Relaxed crystal structures

CsIO2F2 (Cmcm), relaxed in r2SCAN+rVV10:
{"group": "Cmcm", "cell": {"a": 8.418, "b": 8.538, "c": 7.855}, "sites": [["Cs", "4a", 0, 0, 0], ["I", "4c", 0, 0.4715, 0.25], ["O", "8f", 0, 0.3407, 0.0737], ["F", "8g", 0.2402, 0.4783, 0.25]]}

Cs2KLuF6 (Fm-3m), relaxed in r2SCAN+rVV10:
{"group": "Fm-3m", "cell": {"a": 9.286}, "sites": [["Lu", "4a", 0, 0, 0], ["K", "4b", 0.5, 0.5, 0.5], ["Cs", "8c", 0.25, 0.25, 0.25], ["F", "24e", 0.2284, 0, 0]]}

CsSbF6 (R-3), relaxed in r2SCAN+rVV10:
{"group": "R-3", "cell": {"a": 7.736, "c": 7.929}, "sites": [["Sb", "3a", 0, 0, 0], ["Cs", "3b", 0, 0, 0.5], ["F", "18f", 0.1714, 0.2173, 0.1403]]}

CsHfF5 (P4/m), relaxed in r2SCAN+rVV10:
{"group": "P4/m", "cell": {"a": 5.847, "c": 4.14}, "sites": [["Hf", "1a", 0, 0, 0], ["Cs", "1d", 0.5, 0.5, 0.5], ["F", "1b", 0, 0, 0.5], ["F", "4j", 0.2824, 0.1843, 0]]}

CsCaLuF6 (F-43m), relaxed in r2SCAN+rVV10:
{"group": "F-43m", "cell": {"a": 8.791}, "sites": [["Lu", "4a", 0, 0, 0], ["Ca", "4b", 0.5, 0.5, 0.5], ["Cs", "4c", 0.25, 0.25, 0.25], ["F", "24f", 0.2431, 0, 0]]}

CsNaHfF6 (F-43m), relaxed in r2SCAN+rVV10:
{"group": "F-43m", "cell": {"a": 8.682}, "sites": [["Hf", "4a", 0, 0, 0], ["Na", "4b", 0.5, 0.5, 0.5], ["Cs", "4c", 0.25, 0.25, 0.25], ["F", "24f", 0.2312, 0, 0]]}

CsNaHfF6 (Pnma), relaxed in r2SCAN+rVV10:
{"group": "Pnma", "cell": {"a": 10.893, "b": 8.508, "c": 6.7}, "sites": [["Cs", "4a", 0, 0, 0], ["Na", "4c", 0.1553, 0.25, 0.4185], ["Hf", "4c", 0.3532, 0.25, 0.9325], ["F", "4c", 0.0246, 0.25, 0.6796], ["F", "4c", 0.1935, 0.25, 0.0814], ["F", "4c", 0.3024, 0.25, 0.6454], ["F", "4c", 0.4444, 0.25, 0.1932], ["F", "8d", 0.1558, 0.5159, 0.4169]]}

CsNaHfF6 (P63mc), relaxed in r2SCAN+rVV10:
{"group": "P6_3mc", "cell": {"a": 6.401, "c": 9.956}, "sites": [["Hf", "2b", "1/3", "2/3", 0.1015], ["Na", "2b", "1/3", "2/3", 0.408], ["Cs", "2a", 0, 0, 0.9378], ["F", "6c", 0.4833, -0.4833, -0.0111], ["F", "6c", 0.1909, -0.1909, 0.2242]]}
